Relaxed point defects in Zr3N4 (I-43d)

Each is one defect in a periodic cell, named by the atoms that it adds and removes. Nearby atoms may have rearranged, and its site needn't be the most stable one. Unless it was free, the lattice is the bulk crystal's, which may come from another functional.

One interstitial Cu atom (CuN32Zr24, charge +2, atomic moments summing to 0.8 μB), loosely relaxed in r2SCAN:
57
Lattice="-6.7775 -6.7775 0 -6.7775 0 -6.7775 0 -6.7775 -6.7775" pbc="T T T"
N -13.078 -13.075 -13.11
N -8.93 -8.051 -12.317
Zr -9.327 -10.264 -11.971
N -11.267 -11.363 -11.511
Zr -13.23 -11.62 -11.314
N -7.207 -9.783 -10.579
N -6.434 -7.201 -10.622
Zr -8.566 -8.141 -10.169
Cu -8.042 -5.948 -10.221
Zr -11.81 -9.231 -10.131
N -9.738 -9.823 -9.739
N -10.576 -7.293 -9.708
N -3.866 -7.241 -9.746
Zr -10.17 -11.893 -9.298
N -5.535 -4.633 -8.969
N -8.013 -12.329 -8.918
N -8.147 -5.363 -8.576
Zr -5.977 -6.777 -8.518
Zr -7.596 -3.35 -8.476
Zr -7.597 -10.249 -8.396
N -12.299 -8.92 -8.001
N -5.519 -8.92 -8.04
N -8.011 -8.07 -8.023
Zr -10.166 -8.465 -7.578
Zr -3.391 -8.406 -7.636
N -9.705 -10.605 -7.222
N -10.615 -6.322 -7.237
N -3.843 -6.306 -7.246
N -9.749 -3.774 -7.244
Zr -5.002 -10.952 -6.911
Zr -1.708 -5.924 -6.782
Zr -5.109 -4.248 -6.798
Zr -8.456 -6.023 -6.685
N -7.166 -10.614 -6.335
N -6.31 -6.336 -6.324
N -7.218 -3.807 -6.303
Zr -6.738 -8.474 -5.93
Zr -6.784 -1.68 -5.932
N -4.626 -8.89 -5.55
N -8.92 -8.007 -5.544
N -4.634 -2.123 -5.515
Zr -10.984 -6.818 -5.099
Zr -4.224 -6.773 -5.094
Zr -2.589 -3.347 -5.067
N -2.331 -5.443 -4.802
N -8.904 -5.564 -4.592
N -4.655 -4.616 -4.637
Zr -6.754 -5.092 -4.223
N -7.18 -9.683 -3.87
N -6.3 -7.223 -3.822
Zr -8.446 -7.609 -3.402
Zr -5.082 -2.557 -3.374
N -2.932 -2.954 -2.945
Zr -3.448 -5.096 -2.472
N -5.551 -4.639 -2.149
Zr -5.945 -6.798 -1.662
N -1.226 -1.223 -1.243

One interstitial Fe atom (FeN32Zr24, charge +2, atomic moments summing to 3.6 μB), loosely relaxed in r2SCAN:
57
Lattice="-6.7775 -6.7775 0 -6.7775 0 -6.7775 0 -6.7775 -6.7775" pbc="T T T"
N -13.15 -13.178 -13.139
N -8.922 -8.093 -12.245
Zr -9.329 -10.18 -11.878
Fe -7.725 -6.764 -11.847
N -11.39 -11.38 -11.406
Zr -6.654 -4.838 -10.847
N -7.19 -9.725 -10.598
N -6.37 -7.133 -10.561
Zr -11.832 -9.185 -10.125
Zr -8.585 -7.825 -9.924
N -9.724 -9.712 -9.7
N -10.625 -7.227 -9.689
N -3.857 -7.223 -9.726
Zr -10.213 -11.821 -9.416
N -7.993 -12.252 -8.997
N -8.057 -5.52 -8.874
N -5.53 -4.615 -8.918
Zr -7.544 -10.156 -8.458
Zr -5.944 -6.787 -8.471
Zr -7.714 -3.375 -8.457
N -12.308 -8.914 -8.003
N -5.523 -8.906 -8.034
N -7.994 -8.055 -7.923
Zr -3.399 -8.438 -7.624
Zr -10.215 -8.484 -7.499
N -9.724 -10.594 -7.219
N -10.637 -6.306 -7.195
N -3.848 -6.301 -7.23
N -9.724 -3.803 -7.218
Zr -1.806 -5.706 -6.998
Zr -5.07 -10.97 -6.775
Zr -8.478 -5.929 -6.754
Zr -5.058 -4.344 -6.795
N -7.245 -3.907 -6.352
N -7.19 -10.582 -6.318
N -6.306 -6.323 -6.316
Zr -6.652 -1.913 -6.073
Zr -6.779 -8.448 -5.919
N -4.626 -8.891 -5.531
N -8.939 -8.004 -5.524
N -4.613 -2.152 -5.514
Zr -11.042 -6.766 -5.071
Zr -4.231 -6.766 -5.071
Zr -2.552 -3.349 -5.04
N -2.143 -5.434 -4.674
N -8.94 -5.526 -4.617
N -4.626 -4.64 -4.611
Zr -6.78 -5.082 -4.222
N -7.245 -9.622 -3.788
N -6.305 -7.208 -3.828
Zr -8.475 -7.6 -3.387
Zr -5.068 -2.559 -3.366
N -2.946 -2.948 -2.923
Zr -3.397 -5.089 -2.521
N -5.521 -4.623 -2.109
Zr -5.946 -6.742 -1.672
N -1.283 -1.231 -1.267

One interstitial Fe atom (FeN32Zr24, charge +4), loosely relaxed in r2SCAN:
57
Lattice="-6.7775 -6.7775 0 -6.7775 0 -6.7775 0 -6.7775 -6.7775" pbc="T T T"
N -13.214 -13.138 -13.032
N -8.852 -8.089 -12.131
Zr -9.321 -10.193 -11.87
Fe -7.799 -6.762 -11.852
N -11.377 -11.362 -11.405
Zr -6.633 -4.803 -10.899
N -6.438 -7.156 -10.668
N -7.173 -9.737 -10.609
Zr -11.825 -9.17 -10.113
Zr -8.589 -7.811 -9.854
N -9.717 -9.7 -9.691
N -10.621 -7.206 -9.702
N -3.901 -7.233 -9.734
Zr -10.231 -11.812 -9.435
N -7.971 -12.255 -9.032
N -8.067 -5.536 -8.899
N -5.536 -4.62 -8.932
Zr -7.526 -10.148 -8.464
Zr -5.966 -6.786 -8.479
Zr -7.718 -3.374 -8.465
N -5.533 -8.898 -8.055
N -12.314 -8.904 -7.994
N -7.973 -8.046 -7.895
Zr -3.422 -8.437 -7.656
Zr -10.233 -8.488 -7.489
N -9.717 -10.598 -7.235
N -10.68 -6.289 -7.194
N -3.843 -6.316 -7.223
N -9.709 -3.796 -7.22
Zr -1.81 -5.708 -7.073
Zr -5.057 -10.947 -6.775
Zr -8.482 -5.93 -6.767
Zr -5.047 -4.352 -6.811
N -7.243 -3.91 -6.357
N -7.174 -10.564 -6.317
N -6.299 -6.317 -6.326
Zr -6.638 -1.944 -6.033
Zr -6.774 -8.438 -5.912
N -4.585 -8.879 -5.549
N -8.946 -8 -5.528
N -4.602 -2.157 -5.519
Zr -11.032 -6.761 -5.076
Zr -4.257 -6.76 -5.075
Zr -2.541 -3.33 -5.056
N -2.078 -5.438 -4.793
N -8.945 -5.522 -4.621
N -4.585 -4.642 -4.599
Zr -6.774 -5.084 -4.237
N -7.243 -9.613 -3.794
N -6.298 -7.206 -3.824
Zr -8.481 -7.594 -3.382
Zr -5.058 -2.578 -3.374
N -2.93 -2.95 -2.929
Zr -3.42 -5.085 -2.492
N -5.533 -4.625 -2.094
Zr -5.963 -6.739 -1.671
N -1.288 -1.21 -1.247

One interstitial Fe atom (FeN32Zr24, atomic moments summing to 1.9 μB), loosely relaxed in r2SCAN:
57
Lattice="-6.7775 -6.7775 0 -6.7775 0 -6.7775 0 -6.7775 -6.7775" pbc="T T T"
N -13.101 -13.144 -13.132
N -8.984 -8.152 -12.274
Zr -9.336 -10.192 -11.884
Fe -7.826 -6.782 -11.863
N -11.379 -11.388 -11.404
Zr -6.7 -4.938 -10.873
N -7.198 -9.733 -10.605
N -6.326 -7.181 -10.59
Zr -11.848 -9.233 -10.154
Zr -8.523 -7.849 -9.963
N -9.726 -9.731 -9.701
N -10.604 -7.245 -9.71
N -3.849 -7.227 -9.731
Zr -10.203 -11.838 -9.401
N -7.972 -12.269 -9.008
N -8.044 -5.532 -8.895
N -5.531 -4.628 -8.918
Zr -7.526 -10.162 -8.476
Zr -5.93 -6.792 -8.493
Zr -7.686 -3.388 -8.475
N -12.306 -8.921 -8.031
N -5.512 -8.922 -8.041
N -7.97 -8.057 -7.936
Zr -3.382 -8.453 -7.612
Zr -10.202 -8.49 -7.546
N -9.726 -10.596 -7.246
N -10.626 -6.323 -7.215
N -3.826 -6.303 -7.239
N -9.72 -3.836 -7.24
Zr -1.747 -5.698 -6.976
Zr -5.064 -11.012 -6.776
Zr -8.472 -5.936 -6.762
Zr -5.07 -4.32 -6.794
N -7.244 -3.906 -6.357
N -7.199 -10.596 -6.344
N -6.3 -6.328 -6.328
Zr -6.696 -1.839 -6.08
Zr -6.773 -8.46 -5.94
N -4.646 -8.913 -5.543
N -8.923 -8.001 -5.548
N -4.6 -2.162 -5.543
Zr -11.066 -6.774 -5.085
Zr -4.206 -6.776 -5.085
Zr -2.555 -3.36 -5.063
N -2.203 -5.4 -4.677
N -8.923 -5.549 -4.621
N -4.644 -4.637 -4.626
Zr -6.772 -5.091 -4.229
N -7.244 -9.645 -3.813
N -6.301 -7.223 -3.841
Zr -8.471 -7.615 -3.407
Zr -5.065 -2.537 -3.395
N -2.944 -2.937 -2.93
Zr -3.385 -5.097 -2.556
N -5.514 -4.627 -2.128
Zr -5.931 -6.757 -1.677
N -1.263 -1.243 -1.276

One interstitial Fe atom (FeN32Zr24, charge -2), loosely relaxed in r2SCAN:
57
Lattice="-6.7775 -6.7775 0 -6.7775 0 -6.7775 0 -6.7775 -6.7775" pbc="T T T"
N -13.051 -13.158 -13.191
N -8.977 -8.09 -12.281
Zr -9.325 -10.159 -11.882
Fe -7.62 -6.775 -11.863
N -11.415 -11.403 -11.398
Zr -6.743 -4.923 -10.811
N -7.204 -9.731 -10.604
N -6.274 -7.169 -10.533
Zr -11.847 -9.232 -10.151
Zr -8.501 -7.827 -10.034
N -9.738 -9.746 -9.713
N -10.612 -7.25 -9.705
N -3.826 -7.233 -9.72
Zr -10.187 -11.852 -9.381
N -7.982 -12.276 -9.019
N -8.046 -5.524 -8.891
N -5.537 -4.621 -8.894
Zr -7.559 -10.165 -8.474
Zr -5.936 -6.798 -8.485
Zr -7.678 -3.388 -8.474
N -12.316 -8.932 -8.054
N -5.52 -8.933 -8.028
N -7.984 -8.054 -7.93
Zr -10.19 -8.476 -7.567
Zr -3.39 -8.451 -7.616
N -9.738 -10.581 -7.234
N -10.604 -6.316 -7.228
N -3.834 -6.298 -7.243
N -9.733 -3.823 -7.241
Zr -1.722 -5.724 -6.915
Zr -5.075 -11.022 -6.771
Zr -8.472 -5.933 -6.75
Zr -5.069 -4.319 -6.794
N -7.204 -10.596 -6.344
N -6.296 -6.322 -6.309
N -7.274 -3.941 -6.342
Zr -6.743 -1.85 -6.137
Zr -6.777 -8.462 -5.937
N -8.946 -7.998 -5.551
N -4.642 -8.92 -5.54
N -4.638 -2.147 -5.548
Zr -11.085 -6.775 -5.085
Zr -4.181 -6.775 -5.086
Zr -2.547 -3.392 -5.064
N -2.198 -5.459 -4.667
N -8.945 -5.552 -4.62
N -4.641 -4.63 -4.629
Zr -6.777 -5.087 -4.234
N -6.295 -7.227 -3.86
N -7.273 -9.609 -3.828
Zr -8.472 -7.618 -3.421
Zr -5.075 -2.528 -3.396
N -2.956 -2.949 -2.928
Zr -3.387 -5.098 -2.553
N -5.518 -4.62 -2.141
Zr -5.936 -6.756 -1.684
N -1.27 -1.251 -1.279

One interstitial Fe atom (FeN32Zr24, charge -1, atomic moments summing to 1 μB), loosely relaxed in r2SCAN:
57
Lattice="-6.7775 -6.7775 0 -6.7775 0 -6.7775 0 -6.7775 -6.7775" pbc="T T T"
N -13.095 -13.139 -13.147
N -8.965 -8.166 -12.253
Zr -9.346 -10.189 -11.882
Fe -7.802 -6.775 -11.862
N -11.394 -11.398 -11.404
Zr -6.71 -4.942 -10.85
N -7.187 -9.743 -10.594
N -6.317 -7.188 -10.577
Zr -11.85 -9.23 -10.159
Zr -8.523 -7.874 -10.001
N -9.753 -9.756 -9.712
N -10.599 -7.245 -9.713
N -3.842 -7.225 -9.735
Zr -10.196 -11.844 -9.387
N -7.97 -12.272 -9.02
N -8.047 -5.525 -8.891
N -5.533 -4.633 -8.907
Zr -7.531 -10.164 -8.474
Zr -5.939 -6.799 -8.494
Zr -7.675 -3.386 -8.474
N -12.31 -8.917 -8.041
N -5.509 -8.921 -8.038
N -7.97 -8.057 -7.927
Zr -10.196 -8.483 -7.56
Zr -3.38 -8.459 -7.616
N -9.753 -10.572 -7.234
N -10.619 -6.325 -7.212
N -3.822 -6.305 -7.234
N -9.727 -3.835 -7.247
Zr -1.745 -5.676 -6.945
Zr -5.067 -11.018 -6.777
Zr -8.468 -5.94 -6.758
Zr -5.073 -4.321 -6.789
N -7.187 -10.585 -6.354
N -7.246 -3.909 -6.354
N -6.293 -6.325 -6.324
Zr -6.709 -1.831 -6.098
Zr -6.774 -8.458 -5.942
N -4.641 -8.915 -5.541
N -8.922 -7.996 -5.548
N -4.616 -2.152 -5.542
Zr -11.07 -6.776 -5.085
Zr -4.196 -6.776 -5.085
Zr -2.567 -3.362 -5.065
N -2.188 -5.385 -4.694
N -8.923 -5.555 -4.622
N -4.641 -4.636 -4.629
Zr -6.774 -5.092 -4.227
N -7.246 -9.641 -3.816
N -6.294 -7.225 -3.846
Zr -8.467 -7.611 -3.411
Zr -5.067 -2.533 -3.393
N -2.95 -2.938 -2.923
Zr -3.38 -5.092 -2.554
N -5.509 -4.63 -2.131
Zr -5.938 -6.751 -1.676
N -1.269 -1.247 -1.279

One interstitial Fe atom (FeN32Zr24, charge +1, atomic moments summing to 2.7 μB), loosely relaxed in r2SCAN:
57
Lattice="-6.7775 -6.7775 0 -6.7775 0 -6.7775 0 -6.7775 -6.7775" pbc="T T T"
N -13.131 -13.149 -13.131
N -8.974 -8.118 -12.221
Zr -9.346 -10.186 -11.87
Fe -7.786 -6.747 -11.919
N -11.398 -11.386 -11.393
Zr -6.699 -4.91 -10.819
N -7.193 -9.718 -10.603
N -6.332 -7.184 -10.583
Zr -11.857 -9.208 -10.131
Zr -8.545 -7.824 -9.965
N -9.727 -9.713 -9.696
N -10.614 -7.23 -9.692
N -3.851 -7.221 -9.719
Zr -10.22 -11.818 -9.418
N -7.984 -12.247 -9.015
N -8.044 -5.517 -8.88
N -5.533 -4.618 -8.903
Zr -7.536 -10.144 -8.471
Zr -5.939 -6.792 -8.478
Zr -7.7 -3.359 -8.444
N -12.311 -8.911 -8.001
N -5.517 -8.911 -8.027
N -7.982 -8.045 -7.934
Zr -3.397 -8.442 -7.605
Zr -10.204 -8.479 -7.528
N -9.727 -10.589 -7.231
N -10.634 -6.309 -7.198
N -3.847 -6.296 -7.233
N -9.726 -3.813 -7.216
Zr -1.804 -5.683 -7.025
Zr -5.085 -10.992 -6.76
Zr -5.057 -4.328 -6.787
Zr -8.472 -5.928 -6.749
N -7.205 -10.576 -6.336
N -6.303 -6.32 -6.314
N -7.242 -3.895 -6.34
Zr -6.642 -1.884 -6.009
Zr -6.777 -8.448 -5.926
N -4.641 -8.9 -5.526
N -8.928 -7.993 -5.533
N -4.583 -2.165 -5.522
Zr -11.055 -6.767 -5.068
Zr -4.215 -6.77 -5.06
Zr -2.542 -3.347 -5.043
N -2.163 -5.407 -4.658
N -8.937 -5.533 -4.616
N -4.629 -4.635 -4.606
Zr -6.773 -5.082 -4.221
N -7.247 -9.635 -3.788
N -6.305 -7.212 -3.822
Zr -8.477 -7.606 -3.392
Zr -5.058 -2.54 -3.364
N -2.941 -2.935 -2.914
Zr -3.393 -5.089 -2.523
N -5.521 -4.62 -2.112
Zr -5.945 -6.752 -1.66
N -1.284 -1.221 -1.255

One interstitial Fe atom (FeN32Zr24, charge +3, atomic moments summing to 4.4 μB), loosely relaxed in r2SCAN:
57
Lattice="-6.7775 -6.7775 0 -6.7775 0 -6.7775 0 -6.7775 -6.7775" pbc="T T T"
N -13.17 -13.111 -13.153
N -8.863 -8.065 -12.269
Zr -9.317 -10.17 -11.872
Fe -7.625 -6.765 -11.848
N -11.391 -11.379 -11.402
Zr -6.653 -4.793 -10.83
N -7.196 -9.74 -10.605
N -6.392 -7.196 -10.544
Zr -11.82 -9.176 -10.123
Zr -8.606 -7.782 -9.884
N -9.722 -9.695 -9.702
N -10.642 -7.217 -9.683
N -3.868 -7.219 -9.729
Zr -10.223 -11.815 -9.432
N -8.002 -12.255 -8.999
N -8.06 -5.522 -8.874
N -5.533 -4.613 -8.923
Zr -7.555 -10.156 -8.458
Zr -7.724 -3.378 -8.46
Zr -5.941 -6.789 -8.448
N -12.312 -8.917 -7.996
N -5.532 -8.907 -8.029
N -8.003 -8.054 -7.921
Zr -3.412 -8.453 -7.63
Zr -10.226 -8.491 -7.487
N -9.724 -10.61 -7.216
N -10.646 -6.309 -7.19
N -3.864 -6.312 -7.237
N -9.725 -3.805 -7.216
Zr -1.827 -5.746 -7.037
Zr -5.08 -10.975 -6.771
Zr -8.485 -5.928 -6.757
Zr -5.044 -4.354 -6.795
N -7.25 -3.918 -6.356
N -7.196 -10.567 -6.312
N -6.311 -6.324 -6.318
Zr -6.653 -1.959 -6.089
Zr -6.781 -8.45 -5.911
N -4.605 -8.881 -5.525
N -8.945 -8.009 -5.518
N -4.613 -2.151 -5.516
Zr -11.025 -6.765 -5.071
Zr -4.233 -6.765 -5.071
Zr -2.539 -3.358 -5.045
N -2.085 -5.463 -4.653
N -8.945 -5.52 -4.625
N -4.605 -4.648 -4.616
Zr -6.781 -5.079 -4.231
N -7.249 -9.611 -3.785
N -6.311 -7.206 -3.824
Zr -8.485 -7.602 -3.386
Zr -5.079 -2.553 -3.37
N -2.947 -2.947 -2.925
Zr -3.409 -5.076 -2.511
N -5.53 -4.623 -2.113
Zr -5.941 -6.741 -1.693
N -1.284 -1.231 -1.269
